Relaxed structures: amorphous SiO2/HfO2 with an oxide layer of 50% Ho and 50% Zr

Each slab has the added oxide between SiO2 below and HfO2 above. Learned potentials melted, quenched and relaxed it. DFT then relaxed only its middle, for up to 12 steps.

A slab (Hf24Ho4O110Si24Zr4), relaxed in r2SCAN:
166
Lattice="10.5 0 0 0 10.5 0 0 0 29" pbc="T T F"
O 1.223 1.496 5.19
O 0.797 4.043 5.182
O 8.543 4.627 5.158
O 10.306 6.548 5.18
O 5.775 4.204 5.419
O 3.434 2.932 5.474
O 0.224 9.252 5.518
Si 10.056 5 5.663
Si 1.808 2.898 5.798
Si 1.114 0.074 5.971
Si 7.151 4.893 5.982
O 6.842 6.506 6.014
O 2.092 7.518 6.011
O 2.669 10.062 6.024
Si 0.482 7.724 6.062
O 4.549 8.046 6.32
Si 4.738 3.371 6.376
Si 3.081 8.616 6.658
Si 5.918 7.465 6.951
O 5.706 2.26 7.147
O 0.391 0.531 7.339
O 10.038 4.964 7.294
O 1.788 3.089 7.436
O 7.397 4.171 7.429
O 6.677 8.809 7.433
O 8.363 1.619 7.524
O 4.088 4.281 7.573
O 0.072 7.45 7.638
Si 7.131 2.637 7.914
Si 9.507 0.617 8.146
O 5.611 6.534 8.244
O 2.691 8.867 8.224
Si 2.647 4.184 8.308
O 1.87 5.605 8.298
Si 0.286 5.98 8.319
O 8.942 9.605 8.251
Si 7.537 9.067 8.779
O 7.026 2.743 9.508
O 9.844 1.266 9.565
O 9.969 5.951 9.704
O 8.022 7.829 9.745
O 2.461 3.559 9.773
Si 5.801 6.094 9.787
Si 2.85 9.015 9.82
O 6.781 10.098 9.754
O 7.268 5.467 10.03
O 4.418 5.298 10.237
O 4.222 9.769 10.229
O 1.607 9.933 10.294
Si 8.56 6.41 10.364
O 2.829 7.541 10.547
O 5.461 7.274 10.934
Si 5.593 10.299 10.884
O 5.551 1.401 11.12
Si 9.767 1.789 11.058
Si 6.769 2.46 11.072
O 0.105 3.159 11.172
Si 1.776 3.26 11.196
Si 3.943 6.561 11.21
O 2.23 1.749 11.569
O 8.214 1.711 11.591
Si 1.581 0.275 11.694
O 8.848 6.354 11.948
O 10.437 0.59 11.981
O 6.53 3.651 12.072
O 2.229 4.384 12.225
O 6.08 9.68 12.279
O 3.834 6.415 12.804
O 2.314 9.942 12.793
Ho 8.346 10.003 12.807
O 10.065 8.394 13.184
Si 8.972 7.197 13.34
O 7.624 8.073 13.474
Ho 5.418 7.935 13.641
Ho 6.152 4.137 14.085
Zr 2.578 4.924 14.146
Ho 1.51 8.762 14.313
O 6.328 6.141 14.535
O 8.089 0.198 14.682
O 1.3 3.493 14.748
O 4.184 3.538 14.713
O 9.078 6.275 14.689
O 1.228 6.434 14.661
O 3.665 8.74 14.834
O 0.502 0.087 15.175
O 3.69 5.978 15.572
Zr 0.95 1.923 15.835
O 6.122 8.493 15.849
O 4.712 0.656 15.917
O 9.509 2.142 15.928
O 6.624 3.034 15.946
Zr 7.394 6.931 16.148
Zr 0.023 6.746 16.228
O 9.095 8.341 16.231
Hf 9.081 10.413 16.266
Hf 4.67 2.464 16.431
Hf 4.437 9.268 16.484
O 1.379 8.287 16.571
O 2.58 2.614 16.995
O 8.509 5.181 17.042
Si 4.38 5.981 16.976
Hf 8.282 3.184 17.102
O 5.898 5.465 17.126
O 7.824 0.958 17.625
O 0.282 0.384 17.803
O 0.681 5.649 17.814
O 4.217 7.427 17.8
O 3.511 5.05 18.047
O 3.31 10.116 18.065
O 7.338 7.285 18.195
O 10.427 3.025 18.282
Hf 1.398 9.205 18.346
Hf 1.783 3.933 18.378
O 4.958 2.157 18.451
O 10.181 8.207 18.767
O 7.449 3.314 18.96
Hf 7.197 5.599 19.037
Hf 7.065 1.379 19.445
Hf 3.655 1.046 19.493
Hf 0.201 1.438 19.56
Hf 3.595 6.481 19.608
Hf 0.189 6.585 19.624
O 2.071 7.778 19.628
O 2.114 2.503 19.693
O 1.724 0.058 20.04
O 8.894 0.64 20.048
O 8.998 5.538 20.03
O 5.407 5.597 20.037
O 5.451 0.227 20.066
O 1.935 5.265 20.064
O 0.16 1.403 21.707
O 3.667 1.399 21.702
O 7.172 1.4 21.702
O 0.17 6.655 21.716
O 3.676 6.654 21.708
O 7.171 6.653 21.711
O 0.168 4.129 21.905
O 3.671 4.126 21.893
O 7.17 4.125 21.902
O 0.166 9.375 21.908
O 3.667 9.374 21.901
O 7.17 9.372 21.904
Hf 1.921 5.245 22.192
Hf 5.421 5.243 22.19
Hf 8.918 5.244 22.198
Hf 1.917 10.492 22.191
Hf 5.419 10.488 22.185
Hf 8.916 10.492 22.192
Hf 0.167 2.656 23.292
Hf 3.669 2.657 23.284
Hf 7.167 2.652 23.288
Hf 0.168 7.908 23.301
Hf 3.67 7.905 23.294
Hf 7.168 7.905 23.298
O 1.916 1.364 23.659
O 5.419 1.36 23.654
O 8.914 1.361 23.665
O 1.922 3.805 23.714
O 5.416 3.802 23.715
O 8.916 3.804 23.722
O 1.927 6.613 23.666
O 5.42 6.61 23.667
O 8.918 6.612 23.673
O 1.918 9.056 23.722
O 5.418 9.054 23.718
O 8.916 9.056 23.726

A slab (Hf24Ho4O110Si24Zr4), relaxed in r2SCAN:
166
Lattice="10.5 0 0 0 10.5 0 0 0 29" pbc="T T F"
O 5.078 5.465 5.136
O 4.267 8.167 5.083
O 4.216 2.88 5.211
O 3.462 0.288 5.326
O 9.48 2.924 5.523
O 1.594 2.156 5.605
O 6.843 3.628 5.575
O 1.657 8.867 5.722
Si 5.261 3.991 5.836
Si 5.203 6.975 5.762
Si 3.259 9.254 5.833
Si 3.172 1.799 5.882
O 6.788 7.422 5.864
O 10.28 0.239 5.958
O 8.656 5.58 6.046
Si 8.335 3.964 6.15
O 9.494 8.159 6.094
Si 0.085 1.847 6.154
Si 0.212 9.227 6.445
Si 8.275 7.118 6.526
O 4.516 6.729 7.202
O 4.916 3.97 7.449
O 3.715 9.208 7.404
O 3.427 1.845 7.493
O 8.313 3.641 7.731
O 0.013 2.103 7.756
O 8.092 7.309 8.146
O 0.502 9.185 8.064
Si 3.869 7.798 8.201
Si 4.4 2.756 8.422
Si 9.313 2.744 8.624
O 2.362 7.375 8.629
O 8.404 1.391 8.765
O 5.733 1.923 8.817
O 6.627 9.989 9.14
Si 0.973 8.049 9.163
Si 6.971 1.065 9.37
O 10.179 7.022 9.442
O 4.783 8.106 9.521
Si 8.679 7.762 9.584
O 3.704 3.078 9.83
O 9.538 3.421 10.057
Si 6.096 8.82 10.139
O 9.158 9.168 10.286
O 7.229 7.663 10.401
O 1.183 8.733 10.609
O 7.247 1.402 10.967
O 2.404 1.27 11.311
Si 3.529 2.473 11.359
Si 10.336 9.192 11.436
Si 8.847 3.502 11.5
O 7.586 4.441 11.631
O 5.84 9.669 11.556
O 0.05 0.224 11.906
O 4.917 1.749 11.881
Si 6.196 0.794 12.089
O 2.988 3.595 12.318
Si 1.523 0.605 12.493
O 9.812 3.192 12.649
O 9.979 8.24 12.674
Si 7.104 5.281 13.04
O 5.555 5.643 12.957
O 2.149 9.69 12.972
O 8.046 6.628 13.073
O 7.024 0.528 13.434
Ho 1.259 3.752 13.537
O 1.404 1.527 13.818
Ho 6.118 8.813 13.759
Si 9.277 7.386 13.908
O 3.888 8.045 14.028
O 4.531 10.463 13.978
O 7.583 4.309 14.237
Si 3.201 9.485 14.169
O 2.37 5.345 14.4
Zr 4.258 5.949 14.637
O 10.302 6.447 14.685
O 8.4 8.467 14.823
O 5.98 7.127 15.085
Ho 8.008 0.828 15.599
O 2.679 10.139 15.576
O 0.954 3.318 15.684
O 5.258 4.633 15.709
O 6.358 9.738 15.846
Zr 4.775 0.71 15.924
Zr 1.428 1.429 16.008
O 6.216 2.071 15.953
Hf 7.085 4.132 16.125
Ho 1.277 5.6 16.235
O 3.439 2.204 16.289
Hf 7.113 7.793 16.444
O 10.111 0.202 16.485
O 8.662 2.734 16.538
O 3.312 6.487 16.545
O 8.117 6.037 16.634
O 7.624 0.466 17.924
O 0.367 7.433 17.869
O 5.74 7.495 17.935
O 4.274 0.351 17.955
O 1.767 1.585 18.055
O 2.471 4.495 18.102
O 10.357 4.622 18.08
O 8.246 8.159 18.232
Hf 9.437 9.872 18.222
Hf 3.647 2.76 18.295
O 4.941 4.401 18.31
O 7.638 4.383 18.352
Hf 4.07 6.251 18.364
Zr 9.168 2.957 18.479
Hf 9.223 6.267 18.461
O 3.256 8.303 18.661
O 9.742 1.112 19.066
Si 3.948 9.724 19.079
O 5.367 2.334 19.521
Hf 1.391 7.841 19.633
O 0.429 9.603 19.601
Hf 6.765 0.823 19.711
Hf 6.299 4.254 19.812
Hf 1.313 4.569 19.767
Hf 6.703 7.857 19.762
O 5.417 9.59 19.815
Hf 1.106 1.161 19.874
O 0.137 3.002 20.095
O 2.765 6.217 20.092
O 5.507 6.191 20.055
O 0.184 6.266 20.082
O 7.838 2.648 20.176
O 2.712 2.782 20.175
O 8.079 6.345 20.16
O 7.994 9.709 20.244
O 2.862 10.2 20.192
O 1.608 1.015 21.867
O 6.858 1.012 21.868
O 1.608 4.513 21.869
O 6.855 4.515 21.869
O 1.608 8.014 21.867
O 6.858 8.01 21.867
O 4.135 1.015 22.068
O 9.388 1.011 22.067
O 4.136 4.517 22.067
O 9.386 4.509 22.068
O 4.137 8.015 22.066
O 9.386 8.012 22.065
Hf 3.025 2.765 22.352
Hf 8.275 2.76 22.353
Hf 3.024 6.266 22.352
Hf 8.275 6.261 22.352
Hf 3.025 9.764 22.352
Hf 8.276 9.763 22.352
Hf 0.364 1.01 23.455
Hf 5.611 1.013 23.455
Hf 0.361 4.509 23.455
Hf 5.61 4.514 23.456
Hf 0.361 8.01 23.454
Hf 5.613 8.013 23.454
O 1.659 2.762 23.825
O 6.906 2.762 23.824
O 1.659 6.264 23.826
O 6.91 6.266 23.827
O 1.659 9.762 23.825
O 6.908 9.765 23.824
O 4.465 2.767 23.88
O 9.718 2.76 23.88
O 4.468 6.267 23.879
O 9.719 6.261 23.877
O 4.467 9.763 23.879
O 9.718 9.761 23.879

A slab (Hf24Ho4O110Si24Zr4), relaxed in r2SCAN:
166
Lattice="10.5 0 0 0 10.5 0 0 0 29" pbc="T T F"
O 6.141 0.869 5.27
O 5.346 5.989 5.448
O 4.824 8.987 5.391
O 6.362 3.542 5.496
O 8.602 1.873 5.556
O 3.577 0.885 5.89
Si 7.016 2.098 5.896
Si 4.957 0.007 5.998
O 0.947 1.643 6.03
O 10.083 3.88 6.019
O 1.465 5.712 6.124
O 9.335 6.486 6.081
Si 5.143 7.518 6.058
Si 9.977 2.309 6.365
Si 5.979 4.816 6.426
O 6.708 7.78 6.538
Si 10.425 5.354 6.576
Si 2.174 0.802 6.71
O 1.809 9.721 6.682
O 3.753 7.246 6.921
Si 7.979 6.825 6.956
O 7.331 5.355 7.145
Si 2.366 6.455 7.275
O 6.782 2.084 7.509
O 5.356 10.391 7.595
O 5.014 4.557 7.706
O 1.222 7.476 7.82
O 9.706 1.882 7.912
Si 1.21 9.049 8.03
O 10.347 5.186 8.191
O 2.41 1.189 8.307
O 8.545 7.534 8.276
O 10.334 9.829 8.305
Si 6.513 0.741 8.366
O 2.702 5.34 8.402
O 7.905 10.429 8.385
Si 9.359 0.531 8.746
Si 4.13 4.897 9.023
O 1.313 3.29 9.13
Si 2.557 2.353 9.44
O 2.006 9.33 9.423
Si 0.197 4.329 9.526
O 3.825 3.369 9.604
O 6.089 1.032 9.886
Si 8.371 7.644 9.866
O 4.669 5.942 10.085
O 9.53 3.451 10.244
O 9.459 0.876 10.32
O 6.833 7.976 10.271
O 8.755 6.199 10.489
O 4.103 10.014 10.638
O 2.334 1.395 10.704
Si 2.492 10.233 10.69
O 0.602 5.268 10.832
O 9.247 8.679 10.824
Si 5.305 0.438 11.176
Si 9.372 2.173 11.28
O 6.609 4.953 11.411
Si 5.157 5.689 11.62
Si 9.777 5.723 11.638
O 7.837 2.497 11.79
Si 6.433 8.285 11.816
O 6.182 9.852 12.036
O 1.811 9.849 12.066
O 4.894 1.61 12.166
Si 7.471 3.973 12.334
O 5.331 7.192 12.269
O 4.207 4.744 12.449
Si 9.266 8.442 12.452
O 10.27 2.027 12.608
O 8.953 4.692 12.637
O 10.119 6.999 12.605
O 7.697 8.046 12.86
Zr 4.465 3.007 13.497
O 9.818 9.377 13.6
O 6.674 3.783 13.72
Ho 1.157 0.068 13.885
O 2.668 2.848 14.122
O 1.903 8.39 14.262
Ho 9.982 3.264 14.455
O 0.781 4.861 14.465
Ho 0.357 6.993 14.798
O 5.369 2.062 15.247
O 4.424 4.433 15.262
O 8.646 7.019 15.525
Ho 6.876 8.439 15.516
O 0.82 2.1 15.583
Hf 2.447 4.188 15.636
O 4.891 9.696 15.586
Hf 3.278 8.384 15.678
Zr 6.34 3.805 15.776
O 8.42 4.162 15.827
O 5.001 7.179 15.868
O 2.111 6.401 15.961
O 2.066 10.212 15.98
O 7.381 0.09 16.29
Hf 5.375 0.702 16.768
Hf 8.706 5.75 17.101
O 2.854 2.837 17.227
Zr 1.624 1.186 17.302
O 0.124 4.808 17.329
O 6.566 5.188 17.318
O 6.672 2.552 17.473
O 10.342 7.4 17.567
O 6.883 7.738 17.59
O 3.388 5.23 17.72
O 3.183 7.932 17.702
O 10.098 1.921 17.818
Hf 8.221 1.144 17.928
Hf 5.038 6.572 17.857
O 3.712 0.285 18.029
Zr 1.586 6.281 18.012
O 6.34 0.164 18.595
O 1.254 10.06 18.741
O 8.808 9.969 18.773
O 8.574 4.775 18.962
Hf 10.327 3.577 19.079
Hf 3.298 3.701 19.148
Hf 6.656 3.843 19.189
Hf 10.267 8.669 19.151
Hf 6.97 8.902 19.204
Hf 3.093 9.285 19.171
O 1.496 4.861 19.449
O 5.148 5.149 19.422
O 1.615 2.357 19.545
O 5.032 8.001 19.493
O 8.353 2.345 19.637
O 4.988 2.585 19.632
O 8.561 7.641 19.715
O 1.567 7.666 19.656
O 3.271 3.614 21.281
O 6.779 3.611 21.279
O 10.277 3.611 21.283
O 3.271 8.863 21.277
O 6.779 8.861 21.275
O 10.276 8.86 21.278
O 3.279 1.088 21.471
O 6.78 1.086 21.473
O 10.28 1.084 21.472
O 3.279 6.337 21.472
O 6.781 6.335 21.467
O 10.281 6.333 21.473
Hf 1.529 2.205 21.765
Hf 5.03 2.203 21.764
Hf 8.531 2.202 21.765
Hf 1.529 7.454 21.764
Hf 5.031 7.452 21.759
Hf 8.531 7.452 21.76
Hf 3.279 4.87 22.864
Hf 6.781 4.869 22.86
Hf 10.28 4.867 22.866
Hf 3.278 10.119 22.862
Hf 6.78 10.115 22.86
Hf 10.279 10.116 22.862
O 1.528 3.577 23.237
O 5.028 3.578 23.232
O 8.53 3.575 23.235
O 1.527 8.827 23.233
O 5.029 8.826 23.227
O 8.529 8.824 23.23
O 1.53 0.769 23.291
O 5.029 0.767 23.29
O 8.53 0.765 23.292
O 1.532 6.02 23.294
O 5.032 6.018 23.287
O 8.528 6.018 23.289

A slab (Hf24Ho4O110Si24Zr4), relaxed in r2SCAN:
166
Lattice="10.5 0 0 0 10.5 0 0 0 29" pbc="T T F"
O 1.266 4.502 5.089
O 0.423 7.21 5.198
O 9.204 5.132 5.266
O 2.024 1.841 5.415
O 6.231 4.824 5.454
O 7.524 7.031 5.523
O 1.295 9.807 5.483
O 9.134 9.117 5.638
O 6.347 9.361 5.604
Si 0.225 5.643 5.654
O 3.734 3.728 5.798
Si 2.143 3.384 5.918
Si 7.704 5.474 5.861
Si 0.193 8.676 5.923
O 3.873 10.435 6.006
Si 2.305 0.413 6.148
Si 7.675 8.526 6.085
Si 4.957 4.532 6.483
Si 5.14 9.681 6.679
O 4.251 5.845 7.121
O 0.579 5.734 7.248
O 7.866 5.01 7.409
O 4.654 8.32 7.419
O 1.551 3.405 7.46
O 0.396 8.59 7.514
O 2.048 0.667 7.732
O 5.615 3.677 7.7
O 7.579 8.41 7.71
O 5.914 10.472 7.881
O 7.849 2.363 8.149
Si 7.139 3.821 8.229
Si 4.088 7.032 8.209
Si 1.022 4.642 8.372
O 2.556 7.418 8.559
Si 7.001 9.549 8.704
Si 1.189 8.236 8.862
O 8.253 10.445 9.078
Si 2.3 0.437 9.399
Si 8.413 1.498 9.374
O 10.248 4.705 9.463
O 4.91 6.754 9.55
O 9.98 1.673 9.601
O 2.027 5.175 9.562
O 7.094 4.469 9.692
O 1.437 9.577 9.667
O 3.753 0.003 10.038
O 0.445 7.344 10.046
O 6.52 8.819 10.037
Si 0.678 5.702 10.413
O 1.706 1.523 10.48
O 7.62 1.922 10.706
Si 5.693 7.607 10.689
Si 0.153 1.322 11.053
Si 6.757 4.871 11.197
O 6.661 6.505 11.395
O 5.324 4.231 11.589
O 4.623 8.396 11.628
Si 3.981 9.955 11.616
O 10.443 10.34 11.634
O 0.633 5.781 11.974
O 9.823 2.317 12.098
Si 8.192 2.558 12.091
O 7.92 4.176 12.114
Zr 0.82 8.626 12.199
O 4.998 0.489 12.341
O 2.569 9.699 12.343
Si 4.754 4.292 13.111
O 7.254 1.832 13.19
O 3.383 5.16 13.157
Si 5.702 1.389 13.528
O 10.042 8.393 13.542
O 4.826 2.775 13.717
Ho 1.283 5.071 13.892
O 5.679 5.253 14.039
O 2.064 7.536 13.983
O 1.568 2.999 14.219
Zr 4.13 6.969 14.313
O 5.795 8.062 14.342
O 9.833 5.266 14.845
O 5.733 0.556 14.889
Ho 8.814 7.32 15.045
O 1.461 0.413 15.321
Si 1.632 2.061 15.518
Zr 1.686 8.931 15.614
O 3.712 8.678 15.752
Hf 5.725 9.322 15.857
O 3.958 5.996 15.97
Ho 5.79 4.584 16.158
O 0.105 7.744 16.188
O 7.447 3.054 16.251
O 7.515 8.542 16.317
O 3.021 2.349 16.365
Zr 9.087 4.188 16.356
O 7.59 5.819 16.361
O 0.341 2.598 16.468
O 1.913 8.608 17.712
O 5.479 0.559 17.844
O 5.486 8.443 17.795
O 5.447 3.135 17.921
O 9.592 5.478 17.877
O 1.879 5.864 18.016
Ho 3.7 7.132 17.979
O 8.927 0.536 18.08
Hf 3.805 1.834 18.127
O 5.565 5.792 18.064
Hf 7.158 7.277 18.078
O 1.927 0.858 18.207
O 8.959 3.063 18.231
Hf 0.32 7.239 18.232
Hf 7.198 1.988 18.282
Hf 0.074 1.773 18.391
O 8.988 8.036 18.356
O 3.502 3.423 19.367
Hf 5.434 9.794 19.543
O 0.483 3.375 19.559
Hf 5.388 4.51 19.571
Hf 9.009 4.598 19.625
Hf 1.965 4.731 19.638
Hf 8.943 9.671 19.604
Hf 2.025 9.826 19.57
O 0.362 8.677 19.749
O 3.702 8.703 19.661
O 7.102 8.668 19.726
O 7.139 3.42 19.76
O 7.422 5.955 19.87
O 3.823 0.744 19.984
O 7.156 0.723 19.982
O 3.758 5.895 20.029
O 0.149 0.643 20.087
O 0.206 5.96 20.077
O 1.992 4.811 21.688
O 5.495 4.802 21.691
O 8.991 4.806 21.688
O 1.987 10.057 21.688
O 5.493 10.053 21.693
O 8.983 10.056 21.691
O 1.992 2.081 21.889
O 5.492 2.078 21.896
O 8.99 2.081 21.892
O 1.99 7.333 21.873
O 5.489 7.327 21.881
O 8.987 7.33 21.878
Hf 0.239 0.967 22.177
Hf 3.74 0.967 22.183
Hf 7.241 0.964 22.184
Hf 0.238 6.216 22.166
Hf 3.737 6.214 22.171
Hf 7.239 6.211 22.171
Hf 5.494 3.549 23.278
Hf 1.992 3.552 23.274
Hf 8.993 3.552 23.276
Hf 1.988 8.797 23.267
Hf 5.49 8.794 23.271
Hf 8.988 8.795 23.27
O 0.241 4.841 23.639
O 3.739 4.84 23.643
O 7.244 4.839 23.646
O 0.235 10.086 23.642
O 3.735 10.085 23.646
O 0.243 2.401 23.705
O 3.741 2.401 23.71
O 7.243 2.398 23.712
O 0.24 7.645 23.693
O 3.736 7.645 23.697
O 7.238 7.643 23.698
O 7.237 10.083 23.651

A slab (Hf24Ho4O110Si24Zr4), relaxed in r2SCAN:
166
Lattice="10.5 0 0 0 10.5 0 0 0 29" pbc="T T F"
O 4.432 2.27 5.067
O 1.666 3.479 5.184
O 6.175 0.134 5.353
O 9.395 3.806 5.412
O 7.003 2.709 5.485
O 8.606 9.774 5.736
Si 5.783 1.675 5.795
Si 3.135 2.977 5.801
O 7.207 5.324 6.027
O 6.801 7.912 6.009
Si 0.353 3.848 6.136
Si 7.929 3.869 6.138
O 0.163 8.031 6.059
Si 7.053 9.508 6.179
O 0.58 0.2 6.293
O 3.737 4.37 6.366
O 2.503 6.864 6.512
Si 10.016 9.482 6.476
O 2.725 1.775 6.806
O 0.433 5.36 6.753
Si 6.63 6.561 6.914
Si 0.928 6.899 6.965
Si 3.577 5.791 7.111
O 5.041 6.431 7.203
Si 1.262 1.297 7.296
O 0.365 2.667 7.283
O 5.627 1.62 7.429
O 8.175 3.65 7.725
O 6.676 9.743 7.752
O 9.646 9.429 8.044
O 7.392 6.573 8.359
Si 6.426 0.661 8.487
O 2.892 5.455 8.543
O 0.65 7.372 8.521
O 1.536 0.612 8.724
O 7.923 1.244 8.749
Si 8.453 2.733 9.051
Si 10.136 8.469 9.25
O 9.95 2.486 9.67
Si 0.987 1.881 9.839
O 2.178 2.956 9.763
O 5.624 0.492 9.854
Si 7.949 6.572 9.901
O 8.72 7.983 9.923
Si 3.546 5.389 9.997
O 7.4 3.47 10.06
O 4.708 4.197 10.208
O 4.256 6.806 10.22
O 0.432 9.15 10.447
O 6.633 5.973 10.676
Si 6.279 4.387 10.759
O 9.038 5.712 10.829
O 2.498 5.161 11.21
Si 5.205 10.434 11.331
O 3.611 0.344 11.397
O 1.213 1.328 11.352
O 5.422 8.816 11.418
Ho 3.261 2.51 11.511
Si 4.338 7.634 11.603
Zr 1.748 9.837 11.724
O 2.883 8.219 11.883
O 6.154 3.847 12.251
Si 9.355 5.791 12.438
O 5.928 0.69 12.505
O 0.207 4.903 12.564
Si 1.789 4.95 12.64
O 4.66 6.615 12.867
O 9.567 7.25 13.091
O 2.376 3.573 13.255
O 8.29 4.999 13.441
Si 7.196 3.716 13.523
O 1.03 9.772 13.518
O 7.945 2.342 13.662
O 2.174 6.092 13.758
Si 3.689 6.614 14.175
Ho 6.887 0.631 14.429
Zr 10.201 8.692 14.465
O 3.665 0.203 14.685
O 6.155 3.956 14.723
O 3.616 8.078 14.773
O 8.741 10.011 14.826
O 4.028 5.568 15.366
Si 4.256 9.408 15.445
Ho 2.129 4.227 15.6
O 5.85 9.329 15.611
O 7.198 6.621 15.721
O 10.36 7.225 15.849
Zr 9.071 5.574 16.005
Zr 2.193 0.708 16.077
O 3.232 2.536 16.14
O 0.442 1.759 16.183
Hf 5.931 5.187 16.224
O 0.604 9.658 16.235
O 0.062 4.358 16.265
O 7.451 1.292 16.437
Hf 9.32 0.511 16.637
O 7.766 4.284 16.849
O 3.434 9.521 16.883
Ho 7.097 8.222 17.273
O 8.907 9.332 17.638
O 5.404 4.039 17.843
O 5.35 6.671 17.837
O 2.131 4.187 17.875
O 8.962 6.651 17.852
Hf 0.124 8.073 17.86
O 2.139 1.432 18.039
O 5.276 1.521 17.966
O 2.066 7.094 18.025
O 9.127 2.016 18.097
Hf 7.135 2.589 18.092
Hf 0.412 2.858 18.206
Hf 3.742 2.886 18.308
Hf 3.904 8.174 18.468
O 5.754 9.179 18.628
O 0.733 9.529 18.996
O 0.055 4.511 19.309
O 7.332 4.335 19.485
Hf 1.941 5.636 19.481
Hf 5.363 0.383 19.617
Hf 5.562 5.475 19.592
Hf 1.885 0.345 19.725
O 3.744 4.439 19.725
Hf 8.864 5.679 19.658
O 3.556 9.665 19.72
O 6.968 1.623 19.905
O 0.179 6.958 19.918
O 3.728 1.719 20.046
O 0.566 1.913 19.992
O 3.755 6.919 20.043
O 7.166 6.856 20.034
O 1.962 0.534 21.7
O 5.463 0.538 21.7
O 8.969 0.534 21.701
O 1.96 5.784 21.701
O 5.459 5.787 21.699
O 8.969 5.785 21.701
O 1.961 3.062 21.896
O 5.458 3.065 21.893
O 8.958 3.063 21.898
O 1.957 8.312 21.9
O 5.457 8.314 21.897
O 8.955 8.312 21.899
Hf 0.21 1.949 22.184
Hf 3.709 1.951 22.184
Hf 7.207 1.953 22.185
Hf 0.207 7.199 22.187
Hf 3.707 7.202 22.186
Hf 7.206 7.201 22.187
Hf 1.961 4.536 23.285
Hf 5.458 4.537 23.284
Hf 8.962 4.536 23.285
Hf 1.958 9.787 23.286
Hf 5.458 9.787 23.285
Hf 8.959 9.786 23.286
O 0.21 0.579 23.658
O 3.708 0.582 23.657
O 7.21 0.581 23.655
O 0.21 3.39 23.708
O 3.71 3.39 23.71
O 7.207 3.391 23.709
O 0.211 5.83 23.66
O 3.708 5.832 23.658
O 7.209 5.83 23.656
O 0.206 8.639 23.71
O 3.709 8.642 23.711
O 7.204 8.64 23.713
